Relaxed structures from a DFT study of Si on Zr's site paired with one Zr vacancy in ZrSi (Cmcm)

They can include metastable forms and reference structures, such as a clean host or a free molecule. Learned potentials proposed many of the starting structures, and made any amorphous part.

A periodic cell (Si49Zr46), relaxed in r2SCAN:
95
Lattice="-7.5379 9.9448 0 7.5379 9.9448 0 7.5379 0 -11.2805" pbc="T T T"
Zr 5.649 3.543 -10.351
Zr 9.442 3.544 -10.357
Si 3.771 5.722 -10.367
Si 1.911 10.729 -10.362
Si 9.411 10.737 -10.353
Zr 9.394 13.491 -10.362
Si 7.533 15.673 -10.357
Si 7.541 5.748 -10.335
Zr 3.766 8.491 -10.34
Zr 7.553 8.504 -10.335
Zr 11.302 8.509 -10.35
Si 5.661 10.728 -10.339
Si 13.191 10.727 -10.35
Zr 5.649 13.501 -10.309
Si 3.756 15.681 -10.347
Zr 7.546 18.443 -10.35
Si 3.759 4.202 -8.475
Si 7.542 4.199 -8.472
Zr 1.886 6.417 -8.482
Zr 5.646 6.416 -8.459
Si 1.891 9.19 -8.466
Si 5.655 9.178 -8.458
Si 9.428 9.19 -8.462
Zr 0.007 11.391 -8.477
Zr 3.771 11.397 -8.468
Zr 11.308 11.397 -8.459
Si 3.759 14.146 -8.452
Si 7.542 14.144 -8.454
Zr 5.646 16.36 -8.467
Si 5.655 19.122 -8.47
Zr 9.424 6.417 -8.445
Zr 7.545 11.391 -8.45
Zr 1.905 3.544 -6.57
Zr 5.649 3.556 -6.618
Si 3.756 5.736 -6.58
Si 7.533 5.728 -6.57
Zr 0.016 8.504 -6.593
Zr 3.764 8.508 -6.578
Zr 7.546 8.498 -6.578
Si -1.877 10.728 -6.588
Si 1.874 10.736 -6.575
Si 5.653 10.726 -6.578
Si 9.448 10.728 -6.565
Zr 1.856 13.49 -6.564
Zr 5.649 13.487 -6.576
Si 3.771 15.667 -6.559
Si 7.541 15.693 -6.592
Zr 3.766 18.435 -6.587
Zr 3.843 1.464 -4.654
Si 0.006 4.197 -4.71
Si 3.866 4.205 -4.65
Zr 1.876 6.415 -4.706
Zr 5.641 6.436 -4.714
Si -1.871 9.118 -4.744
Si 1.879 9.175 -4.696
Si 5.654 9.188 -4.696
Si 9.438 9.18 -4.695
Zr -0.039 11.38 -4.682
Zr 3.772 11.383 -4.712
Zr 7.547 11.394 -4.697
Zr 5.657 16.336 -4.699
Zr 1.878 16.354 -4.69
Si 3.68 14.113 -4.645
Si -0.049 14.159 -4.648
Si 1.906 0.797 -2.824
Zr 1.864 3.546 -2.823
Si -0.001 5.719 -2.823
Si 3.779 5.757 -2.823
Zr -3.754 8.47 -2.823
Zr 0.018 8.453 -2.824
Zr 3.751 8.506 -2.823
Zr 7.543 8.515 -2.823
Si -1.856 10.485 -2.824
Si 1.879 10.727 -2.824
Si 5.649 10.743 -2.823
Si -1.714 12.767 -2.825
Zr 5.672 13.476 -2.823
Si -0.031 15.717 -2.822
Si 3.75 15.666 -2.823
Si -5.637 9.181 -0.952
Si 1.879 9.175 -0.951
Si 5.654 9.188 -0.951
Zr -3.694 11.41 -0.993
Zr -0.04 11.381 -0.966
Si 3.68 14.113 -1.001
Si -3.673 14.151 -0.996
Si -0.048 14.159 -0.998
Zr 1.879 16.354 -0.956
Zr 0.009 1.449 -0.95
Si 0.006 4.197 -0.936
Zr -1.881 6.392 -0.947
Zr 1.876 6.415 -0.94
Si -1.871 9.118 -0.903
Zr 3.772 11.383 -0.935
Zr -1.897 16.381 -0.932

A periodic cell (Si49Zr46), relaxed in r2SCAN:
95
Lattice="-7.5379 9.9448 0 7.5379 9.9448 0 7.5379 0 -11.2805" pbc="T T T"
Zr 3.77 8.509 -10.359
Si 1.899 10.731 -10.359
Si 5.656 10.737 -10.351
Si 9.394 10.733 -10.36
Zr 5.66 3.531 -10.338
Zr 9.433 3.543 -10.34
Si 3.773 5.744 -10.33
Si 7.542 5.742 -10.33
Zr 7.536 8.502 -10.341
Zr 11.303 8.514 -10.329
Si 13.202 10.724 -10.346
Zr 5.66 13.493 -10.319
Zr 9.415 13.487 -10.349
Si 3.755 15.688 -10.345
Si 7.557 15.677 -10.349
Zr 7.546 18.445 -10.349
Si 3.771 4.186 -8.452
Zr 1.895 6.419 -8.457
Zr 9.421 6.427 -8.454
Si 1.889 9.183 -8.472
Si 5.653 9.179 -8.469
Zr 0.003 11.381 -8.46
Zr 3.769 11.39 -8.465
Zr 7.538 11.384 -8.459
Zr 11.302 11.381 -8.474
Si 3.761 14.145 -8.454
Zr 5.658 16.362 -8.468
Si 5.669 19.132 -8.453
Si 7.536 4.194 -8.447
Zr 5.654 6.412 -8.441
Si 9.404 9.204 -8.449
Si 7.559 14.142 -8.449
Zr 1.915 3.537 -6.555
Zr 5.654 3.528 -6.555
Si 3.767 5.743 -6.566
Si 7.549 5.727 -6.561
Zr 0.019 8.49 -6.587
Zr 3.768 8.508 -6.585
Zr 7.525 8.497 -6.574
Si 1.871 10.724 -6.578
Si 5.654 10.719 -6.583
Zr 1.868 13.483 -6.559
Zr 5.658 13.474 -6.576
Si 3.77 15.685 -6.58
Si 7.554 15.678 -6.579
Zr 3.759 18.436 -6.596
Si -1.966 10.714 -6.547
Si 9.5 10.737 -6.532
Si 0.023 4.176 -4.694
Si 3.826 4.197 -4.654
Zr 1.893 6.425 -4.689
Zr 5.652 6.429 -4.697
Si -1.904 9.105 -4.748
Si 1.881 9.181 -4.702
Si 5.65 9.179 -4.697
Si 9.437 9.177 -4.709
Zr -0.04 11.391 -4.684
Zr 3.768 11.391 -4.701
Zr 7.524 11.381 -4.702
Si 3.767 14.136 -4.701
Zr 5.67 16.328 -4.708
Zr 1.891 16.364 -4.697
Si -0.066 14.146 -4.635
Si -2.118 12.784 -3.277
Si 1.967 0.793 -2.889
Si -1.946 10.525 -2.87
Zr 1.898 3.531 -2.799
Si 0.008 5.726 -2.82
Si 3.788 5.773 -2.805
Zr -3.773 8.465 -2.829
Zr 0.007 8.478 -2.835
Zr 3.752 8.519 -2.814
Zr 7.544 8.51 -2.826
Si 1.87 10.736 -2.826
Si 5.655 10.723 -2.819
Zr 1.902 13.486 -2.811
Zr 5.66 13.471 -2.818
Si -0.007 15.707 -2.81
Si 3.776 15.672 -2.822
Zr 0.009 1.438 -0.951
Si -5.652 9.205 -0.968
Zr -3.72 11.408 -1
Zr -0.045 11.397 -0.983
Si -3.682 14.161 -0.968
Si -0.085 14.15 -0.987
Si 0.014 4.194 -0.937
Zr -1.881 6.402 -0.935
Zr 1.871 6.427 -0.94
Si -1.877 9.142 -0.93
Si 1.872 9.186 -0.941
Si 5.654 9.18 -0.94
Zr 3.766 11.392 -0.943
Si 3.77 14.143 -0.933
Zr -1.882 16.379 -0.924
Zr 1.903 16.375 -0.942

A periodic cell (Si49Zr46), relaxed in r2SCAN:
95
Lattice="-7.5379 9.9448 0 7.5379 9.9448 0 7.5379 0 -11.2805" pbc="T T T"
Zr 9.435 3.545 -10.368
Zr 9.412 13.489 -10.368
Si 3.783 15.669 -10.365
Si 7.525 15.669 -10.364
Zr 5.655 3.532 -10.346
Si 3.766 5.738 -10.342
Si 7.543 5.738 -10.342
Zr 3.766 8.489 -10.327
Zr 7.543 8.489 -10.327
Zr 11.297 8.503 -10.344
Si 1.903 10.742 -10.347
Si 5.654 10.722 -10.328
Si 9.406 10.742 -10.347
Si 13.192 10.724 -10.344
Zr 7.55 18.448 -10.344
Si 3.754 4.204 -8.467
Si 7.555 4.204 -8.467
Zr 1.889 6.426 -8.474
Zr 5.654 6.408 -8.45
Zr 9.42 6.426 -8.474
Si 1.884 9.193 -8.46
Si 5.654 9.168 -8.461
Si 9.425 9.193 -8.46
Zr 0 11.398 -8.464
Zr 11.309 11.398 -8.464
Si 3.851 14.121 -8.528
Si 7.458 14.121 -8.528
Zr 5.654 16.363 -8.48
Si 5.654 19.127 -8.466
Zr 3.76 11.384 -8.444
Zr 7.549 11.384 -8.444
Zr 1.898 3.553 -6.578
Zr 5.654 3.554 -6.609
Si 3.754 5.741 -6.571
Si 7.555 5.741 -6.571
Zr 0 8.495 -6.587
Zr 3.768 8.508 -6.579
Zr 7.541 8.508 -6.579
Si -1.883 10.734 -6.577
Si 1.863 10.735 -6.568
Si 5.654 10.734 -6.579
Si 9.445 10.735 -6.568
Zr 1.873 13.498 -6.578
Zr 5.654 13.48 -6.584
Si 3.758 15.667 -6.616
Si 7.551 15.667 -6.616
Zr 3.771 18.439 -6.587
Si 0.011 4.198 -4.713
Si 3.851 4.208 -4.655
Zr 1.869 6.425 -4.704
Zr 5.654 6.428 -4.705
Si -1.883 9.122 -4.73
Si 1.873 9.186 -4.698
Si 5.654 9.181 -4.7
Si 9.436 9.186 -4.698
Zr 3.763 11.394 -4.693
Zr 7.546 11.394 -4.693
Si 3.76 14.142 -4.713
Si -0.08 14.152 -4.655
Zr 5.654 16.332 -4.73
Zr 1.901 16.37 -4.704
Zr 3.826 1.466 -4.648
Zr -0.055 11.411 -4.647
Si 1.896 0.789 -2.813
Zr 1.867 3.553 -2.831
Si -0.003 5.73 -2.832
Si 3.768 5.735 -2.813
Zr -3.77 8.468 -2.816
Zr 0.003 8.469 -2.816
Zr 3.757 8.501 -2.823
Zr 7.552 8.501 -2.823
Si -1.883 10.498 -2.808
Si 1.875 10.733 -2.813
Si 5.654 10.721 -2.822
Zr 1.904 13.497 -2.831
Zr 5.654 13.476 -2.828
Si 0.003 15.68 -2.813
Si 3.774 15.675 -2.832
Si -1.883 12.79 -2.575
Zr -3.73 11.376 -0.974
Zr -0.036 11.376 -0.974
Si -3.592 14.134 -0.955
Si -0.175 14.134 -0.954
Zr 0.002 1.447 -0.941
Si 0.009 4.197 -0.945
Zr -1.883 6.385 -0.942
Zr 1.87 6.423 -0.944
Si -1.883 9.106 -0.887
Si -5.644 9.184 -0.937
Si 1.877 9.184 -0.937
Si 5.654 9.178 -0.942
Zr 3.769 11.392 -0.941
Si 3.762 14.142 -0.945
Zr -1.884 16.38 -0.949
Zr 1.901 16.367 -0.944

A periodic cell (Si49Zr46), relaxed in r2SCAN:
95
Lattice="-7.5379 9.9448 0 7.5379 9.9448 0 7.5379 0 -11.2805" pbc="T T T"
Zr 9.441 3.533 -10.356
Si 1.89 10.705 -10.379
Si 5.666 10.702 -10.354
Zr 9.408 13.493 -10.365
Si 3.755 15.679 -10.355
Si 7.553 15.69 -10.359
Zr 7.544 18.461 -10.354
Zr 5.647 3.539 -10.347
Si 7.54 5.749 -10.339
Si 3.766 5.76 -10.339
Zr 3.762 8.505 -10.323
Zr 7.547 8.508 -10.333
Zr 11.304 8.505 -10.345
Si 9.407 10.73 -10.347
Si 13.19 10.725 -10.341
Zr 5.649 13.483 -10.323
Si 3.758 4.202 -8.47
Si 7.548 4.203 -8.465
Zr 1.883 6.423 -8.459
Zr 9.421 6.423 -8.467
Si 1.878 9.186 -8.465
Si 5.663 9.172 -8.453
Si 9.416 9.186 -8.461
Zr 0.004 11.395 -8.468
Zr 3.766 11.386 -8.48
Zr 7.542 11.395 -8.458
Si 3.758 14.147 -8.456
Si 7.548 14.148 -8.462
Zr 5.656 16.359 -8.482
Si 5.662 19.117 -8.473
Zr 5.656 6.414 -8.444
Zr 11.304 11.386 -8.446
Zr 1.903 3.532 -6.57
Zr 5.649 3.539 -6.603
Si 3.755 5.735 -6.571
Si 7.553 5.745 -6.567
Zr 0.009 8.508 -6.593
Zr 3.766 8.505 -6.581
Zr 7.544 8.516 -6.572
Si -1.872 10.702 -6.572
Si 1.87 10.73 -6.579
Si 5.652 10.725 -6.585
Zr 1.87 13.493 -6.561
Zr 5.647 13.484 -6.579
Si 3.766 15.704 -6.587
Si 7.54 15.694 -6.588
Zr 3.762 18.449 -6.603
Si 9.428 10.705 -6.547
Zr 3.825 1.452 -4.659
Si 0.005 4.204 -4.704
Si 3.848 4.207 -4.654
Zr 1.873 6.424 -4.7
Zr 5.651 6.43 -4.71
Si -1.942 9.082 -4.716
Si 1.876 9.18 -4.707
Si 5.654 9.18 -4.701
Zr -0.04 11.391 -4.659
Zr 3.763 11.391 -4.705
Zr 7.533 11.395 -4.695
Si 3.762 14.148 -4.69
Si -0.085 14.161 -4.653
Zr 5.664 16.324 -4.724
Zr 1.895 16.363 -4.707
Si 9.519 9.157 -4.645
Si 1.905 0.785 -2.823
Zr 1.861 3.548 -2.823
Si -0.01 5.746 -2.823
Si 3.776 5.759 -2.823
Zr 0.023 8.467 -2.823
Zr 3.756 8.509 -2.823
Zr 7.538 8.521 -2.823
Si -1.927 10.427 -2.823
Si 1.88 10.715 -2.823
Si 5.649 10.719 -2.823
Si -1.822 12.726 -2.822
Zr 1.895 13.479 -2.823
Zr 5.645 13.472 -2.823
Si -0.004 15.728 -2.823
Si 3.775 15.718 -2.823
Zr -0.005 1.45 -0.951
Si 3.848 4.207 -0.992
Si -5.557 9.157 -1.001
Zr -3.713 11.396 -0.987
Zr -0.04 11.391 -0.987
Si 3.762 14.148 -0.955
Si -0.085 14.161 -0.992
Si 0.005 4.204 -0.941
Zr -1.874 6.379 -0.922
Zr 1.873 6.423 -0.946
Si -1.942 9.082 -0.93
Si 1.876 9.18 -0.939
Si 5.654 9.18 -0.945
Zr 3.763 11.391 -0.941
Zr -1.887 16.375 -0.936
Zr 1.895 16.363 -0.938

A periodic cell (Si49Zr46), relaxed in r2SCAN:
95
Lattice="-7.5379 9.9448 0 7.5379 9.9448 0 7.5379 0 -11.2805" pbc="T T T"
Zr 3.775 8.502 -10.362
Si 1.904 10.716 -10.366
Si 5.64 10.73 -10.362
Si 9.4 10.726 -10.361
Si 13.208 10.72 -10.357
Si 7.553 15.672 -10.361
Zr 5.658 3.529 -10.344
Zr 9.431 3.54 -10.334
Si 3.774 5.75 -10.345
Si 7.54 5.742 -10.331
Zr 7.527 8.503 -10.344
Zr 11.307 8.498 -10.334
Zr 5.658 13.486 -10.331
Zr 9.428 13.488 -10.349
Si 3.757 15.686 -10.336
Zr 7.545 18.437 -10.343
Si 3.78 4.22 -8.46
Zr 1.898 6.413 -8.456
Si 1.894 9.175 -8.468
Si 5.648 9.173 -8.47
Si 9.413 9.17 -8.47
Zr 0.026 11.393 -8.488
Zr 3.767 11.393 -8.463
Zr 7.522 11.396 -8.475
Zr 11.311 11.392 -8.496
Si 7.557 14.139 -8.46
Zr 5.662 16.356 -8.467
Si 5.66 19.109 -8.474
Si 7.535 4.191 -8.448
Zr 5.649 6.406 -8.44
Zr 9.422 6.419 -8.447
Si 3.77 14.149 -8.446
Zr 1.905 3.508 -6.604
Zr 5.653 3.498 -6.56
Si 7.547 5.72 -6.555
Zr 0.02 8.487 -6.573
Zr 3.772 8.477 -6.587
Zr 7.519 8.473 -6.566
Si -1.783 10.687 -6.618
Si 1.888 10.718 -6.579
Si 5.641 10.709 -6.583
Si 9.311 10.694 -6.598
Zr 1.891 13.49 -6.571
Zr 5.666 13.48 -6.571
Si 3.777 15.724 -6.574
Si 7.549 15.681 -6.581
Si 3.759 5.641 -6.501
Zr 3.766 18.527 -6.539
Si 3.745 1.585 -5.666
Si 0.078 4.18 -4.697
Zr 1.887 6.426 -4.691
Zr 5.637 6.383 -4.682
Si -1.854 9.151 -4.674
Si 1.898 9.179 -4.697
Si 5.636 9.155 -4.695
Si 9.386 9.156 -4.666
Zr 0.008 11.405 -4.692
Zr 3.768 11.394 -4.699
Zr 7.495 11.379 -4.685
Si -0.05 14.145 -4.651
Si 3.779 14.152 -4.704
Zr 1.889 16.368 -4.688
Zr 5.686 16.357 -4.698
Si 4.555 2.892 -3.88
Si 1.921 0.769 -2.869
Si 3.747 5.678 -2.858
Si -1.93 10.731 -2.871
Zr 1.917 3.516 -2.785
Si 0.014 5.731 -2.811
Zr -3.761 8.5 -2.816
Zr 0.025 8.481 -2.817
Zr 3.757 8.495 -2.807
Zr 7.512 8.481 -2.812
Si 1.883 10.73 -2.82
Si 5.643 10.708 -2.814
Zr 1.908 13.484 -2.822
Zr 5.666 13.474 -2.828
Si -0.018 15.681 -2.815
Si 3.781 15.698 -2.824
Zr 0.004 1.439 -0.951
Si -5.664 9.186 -0.962
Si -1.874 9.177 -0.958
Zr -3.765 11.404 -0.988
Zr -0.01 11.382 -0.959
Si -0.072 14.127 -0.994
Si -3.697 14.165 -0.954
Zr 1.897 16.366 -0.952
Si 0.019 4.188 -0.939
Zr -1.876 6.415 -0.938
Zr 1.884 6.419 -0.941
Si 1.887 9.178 -0.938
Si 5.647 9.167 -0.936
Zr 3.771 11.395 -0.935
Si 3.778 14.149 -0.944
Zr -1.901 16.353 -0.948

A periodic cell (Si49Zr46), relaxed in r2SCAN:
95
Lattice="-7.5379 9.9448 0 7.5379 9.9448 0 7.5379 0 -11.2805" pbc="T T T"
Zr 5.675 3.527 -10.358
Zr 9.461 3.532 -10.38
Si 3.786 5.734 -10.364
Zr 3.78 8.491 -10.351
Zr 7.567 8.474 -10.353
Zr 11.321 8.481 -10.367
Si 1.921 10.725 -10.373
Si 5.673 10.71 -10.355
Si 9.426 10.711 -10.373
Si 13.214 10.712 -10.363
Zr 9.43 13.473 -10.373
Si 3.789 15.649 -10.354
Si 7.573 15.67 -10.381
Zr 7.567 18.438 -10.363
Si 7.55 5.704 -10.334
Zr 5.674 13.485 -10.337
Si 3.782 4.191 -8.486
Zr 1.906 6.408 -8.488
Zr 5.667 6.401 -8.462
Zr 9.447 6.414 -8.486
Si 1.906 9.175 -8.47
Si 5.672 9.169 -8.474
Si 9.443 9.174 -8.481
Zr 0.017 11.37 -8.498
Zr 3.793 11.372 -8.491
Zr 7.562 11.381 -8.479
Zr 11.322 11.383 -8.485
Si 7.569 14.137 -8.484
Zr 5.685 16.35 -8.492
Si 5.675 19.115 -8.486
Si 7.654 4.157 -8.421
Si 3.704 14.117 -8.426
Zr 1.921 3.528 -6.589
Zr 5.655 3.537 -6.62
Si 3.772 5.72 -6.591
Si 7.593 5.715 -6.598
Zr 0.033 8.486 -6.61
Zr 3.779 8.487 -6.598
Zr 7.554 8.492 -6.602
Si -1.858 10.73 -6.608
Si 1.89 10.746 -6.592
Si 5.67 10.726 -6.599
Si 9.458 10.714 -6.592
Zr 5.696 13.47 -6.605
Si 3.777 15.675 -6.612
Si 7.565 15.674 -6.608
Zr 3.792 18.435 -6.613
Si -1.863 9.108 -4.765
Si 3.696 14.098 -4.792
Zr 3.833 1.433 -4.689
Si 0.026 4.186 -4.723
Si 3.869 4.195 -4.67
Zr 1.893 6.406 -4.717
Zr 5.666 6.415 -4.738
Si 1.894 9.172 -4.734
Si 5.675 9.168 -4.722
Si 9.45 9.162 -4.725
Zr -0.044 11.388 -4.666
Zr 3.794 11.367 -4.709
Zr 7.565 11.38 -4.723
Si 0.026 14.14 -4.735
Zr 1.913 16.347 -4.724
Zr 5.679 16.324 -4.736
Si 3.803 15.629 -2.868
Si -0.015 15.662 -2.861
Si 1.914 0.765 -2.843
Zr 1.891 3.529 -2.839
Si 0.018 5.716 -2.838
Si 3.797 5.751 -2.837
Zr -3.756 8.436 -2.846
Zr 0.03 8.456 -2.846
Zr 3.77 8.502 -2.846
Zr 7.577 8.485 -2.842
Si -1.873 10.468 -2.84
Si 1.893 10.726 -2.844
Si 5.673 10.71 -2.846
Si -1.864 12.764 -2.85
Zr 1.919 13.477 -2.838
Zr 5.673 13.467 -2.849
Zr 0.024 1.43 -0.972
Si 0.019 4.18 -0.957
Zr -1.865 6.376 -0.958
Si -5.622 9.165 -0.961
Si 1.895 9.167 -0.965
Si 5.675 9.164 -0.966
Zr -3.695 11.384 -1.007
Zr -0.031 11.378 -0.991
Zr 3.787 11.376 -0.958
Si -3.657 14.142 -1.01
Si -0.065 14.132 -1.007
Si 3.791 14.123 -0.959
Zr 1.916 16.343 -0.988
Zr -1.867 16.361 -0.951
Zr 1.892 6.401 -0.945
Si -1.862 9.096 -0.922

A periodic cell (Si49Zr46), relaxed in r2SCAN:
95
Lattice="-7.5379 9.9448 0 7.5379 9.9448 0 7.5379 0 -11.2805" pbc="T T T"
Zr 5.639 3.549 -10.359
Zr 9.423 3.567 -10.394
Si 3.759 5.763 -10.352
Si 7.518 5.765 -10.357
Si 11.287 5.754 -10.37
Zr 3.75 8.517 -10.361
Zr 7.522 8.52 -10.352
Zr 11.287 8.52 -10.361
Si 1.885 10.742 -10.37
Si 5.634 10.742 -10.359
Si 9.384 10.745 -10.379
Si 13.174 10.738 -10.363
Si 7.53 15.702 -10.366
Zr 7.523 18.463 -10.37
Zr 5.639 13.508 -10.335
Zr 9.394 13.512 -10.347
Si 3.757 4.242 -8.457
Si 7.532 4.215 -8.489
Zr 1.869 6.433 -8.48
Zr 5.637 6.42 -8.46
Zr 9.405 6.435 -8.483
Si 1.87 9.188 -8.48
Si 5.635 9.189 -8.475
Si 9.402 9.202 -8.485
Zr -0.008 11.404 -8.481
Zr 3.745 11.405 -8.474
Zr 7.524 11.422 -8.479
Zr 11.281 11.417 -8.484
Si 3.741 14.16 -8.484
Si 7.52 14.189 -8.451
Zr 5.639 16.364 -8.486
Si 5.638 19.129 -8.486
Zr 1.888 3.555 -6.576
Zr 5.646 3.553 -6.607
Si 7.534 5.747 -6.591
Zr -0.016 8.52 -6.621
Zr 3.759 8.522 -6.607
Zr 7.523 8.513 -6.597
Si -1.9 10.725 -6.608
Si 1.855 10.738 -6.581
Si 5.635 10.728 -6.595
Si 9.414 10.737 -6.593
Zr 1.852 13.502 -6.592
Zr 5.628 13.489 -6.594
Si 3.75 15.702 -6.607
Zr 3.742 18.455 -6.611
Si 0.067 5.784 -6.544
Si 3.658 5.773 -6.527
Si -1.897 9.11 -4.759
Zr 3.798 1.45 -4.699
Si 0 4.216 -4.723
Si 3.828 4.223 -4.673
Zr 5.659 6.433 -4.724
Si 1.857 9.165 -4.719
Si 5.631 9.17 -4.715
Si 9.41 9.187 -4.723
Zr -0.054 11.412 -4.694
Zr 3.741 11.407 -4.718
Zr 7.514 11.402 -4.72
Si -0.088 14.166 -4.67
Si 3.743 14.159 -4.723
Zr 5.617 16.347 -4.725
Zr 1.879 16.378 -4.716
Si 0.057 5.766 -2.897
Si 3.675 5.804 -2.89
Si -1.908 10.517 -2.854
Si 1.855 10.743 -2.853
Si -1.947 12.826 -2.926
Si 1.874 0.792 -2.846
Zr 1.854 3.553 -2.839
Zr -3.794 8.481 -2.845
Zr -0.02 8.492 -2.833
Zr 3.747 8.532 -2.827
Zr 7.536 8.522 -2.84
Si 5.635 10.731 -2.843
Zr 1.882 13.506 -2.83
Zr 5.628 13.487 -2.845
Si -0.024 15.715 -2.83
Si 3.756 15.686 -2.835
Zr -0.009 1.474 -0.964
Si -0.023 4.237 -0.978
Si 3.864 4.248 -1.034
Zr -1.9 6.401 -0.959
Zr 1.862 6.429 -0.965
Si -5.66 9.196 -0.962
Si 1.856 9.184 -0.965
Si 5.636 9.193 -0.966
Zr -3.746 11.425 -1.002
Zr -0.072 11.421 -1.01
Zr 3.743 11.403 -0.966
Si -0.094 14.17 -0.993
Zr -1.899 16.384 -0.951
Zr 1.882 16.381 -0.956
Si -1.902 9.134 -0.935
Si 3.747 14.155 -0.947

A periodic cell (Si49Zr46), relaxed in r2SCAN:
95
Lattice="-7.5379 9.9448 0 7.5379 9.9448 0 7.5379 0 -11.2805" pbc="T T T"
Zr 3.783 8.51 -10.354
Zr 5.669 3.532 -10.33
Zr 9.434 3.542 -10.335
Si 3.785 5.744 -10.327
Si 7.549 5.739 -10.323
Zr 7.542 8.503 -10.338
Zr 11.318 8.504 -10.327
Si 1.901 10.728 -10.348
Si 5.667 10.736 -10.343
Si 9.416 10.725 -10.346
Si 13.214 10.722 -10.342
Zr 5.674 13.486 -10.321
Zr 9.437 13.483 -10.336
Si 3.768 15.679 -10.342
Si 7.571 15.663 -10.347
Zr 7.554 18.439 -10.341
Zr 1.901 6.42 -8.454
Si 1.895 9.18 -8.465
Si 5.664 9.178 -8.465
Zr 0.005 11.379 -8.456
Zr 3.778 11.391 -8.458
Zr 11.315 11.374 -8.476
Zr 5.672 16.353 -8.466
Si 5.683 19.123 -8.451
Si 3.781 4.186 -8.444
Si 7.538 4.191 -8.436
Zr 5.668 6.413 -8.436
Zr 9.429 6.422 -8.447
Si 9.419 9.19 -8.446
Zr 7.56 11.38 -8.447
Si 3.773 14.143 -8.449
Si 7.581 14.134 -8.435
Si 3.777 5.78 -6.585
Zr 0.028 8.495 -6.575
Zr 3.781 8.52 -6.58
Zr 7.534 8.492 -6.573
Si 1.886 10.728 -6.577
Si 5.668 10.724 -6.582
Zr 1.89 13.484 -6.564
Zr 5.671 13.475 -6.572
Si 3.783 15.687 -6.575
Si 7.566 15.681 -6.574
Zr 3.781 18.433 -6.591
Zr 1.945 3.525 -6.532
Zr 5.62 3.514 -6.514
Si 7.551 5.717 -6.547
Si -1.956 10.706 -6.547
Si 9.522 10.717 -6.527
Si 0.03 4.186 -4.689
Zr 1.893 6.444 -4.68
Zr 5.673 6.457 -4.686
Si -1.888 9.149 -4.71
Si 1.891 9.197 -4.695
Si 5.661 9.195 -4.693
Si 9.444 9.16 -4.705
Zr 0.002 11.392 -4.716
Zr 3.777 11.396 -4.697
Zr 7.535 11.381 -4.704
Si 3.782 14.145 -4.696
Zr 5.685 16.348 -4.701
Zr 1.894 16.357 -4.689
Si 3.846 4.397 -4.645
Si -0.068 14.129 -4.626
Si 4.016 2.138 -4.238
Si 1.965 0.776 -2.879
Si -1.926 10.725 -2.86
Zr 1.94 3.531 -2.831
Si 0.018 5.741 -2.813
Si 3.803 5.817 -2.767
Zr -3.752 8.494 -2.818
Zr 0.007 8.498 -2.826
Zr 3.768 8.539 -2.807
Zr 7.547 8.503 -2.818
Si 1.877 10.746 -2.821
Si 5.67 10.731 -2.814
Zr 1.914 13.486 -2.813
Zr 5.669 13.476 -2.814
Si 0 15.69 -2.806
Si 3.788 15.688 -2.818
Zr 0.031 1.439 -0.955
Si -5.65 9.195 -0.954
Zr -3.754 11.394 -0.96
Zr -0.015 11.385 -0.96
Si -0.063 14.13 -0.983
Si -3.673 14.154 -0.968
Si 0.029 4.198 -0.937
Zr -1.869 6.415 -0.93
Zr 1.88 6.432 -0.928
Si -1.868 9.179 -0.949
Si 1.883 9.189 -0.936
Si 5.668 9.182 -0.935
Zr 3.779 11.393 -0.939
Si 3.783 14.148 -0.931
Zr -1.86 16.376 -0.919
Zr 1.912 16.37 -0.941
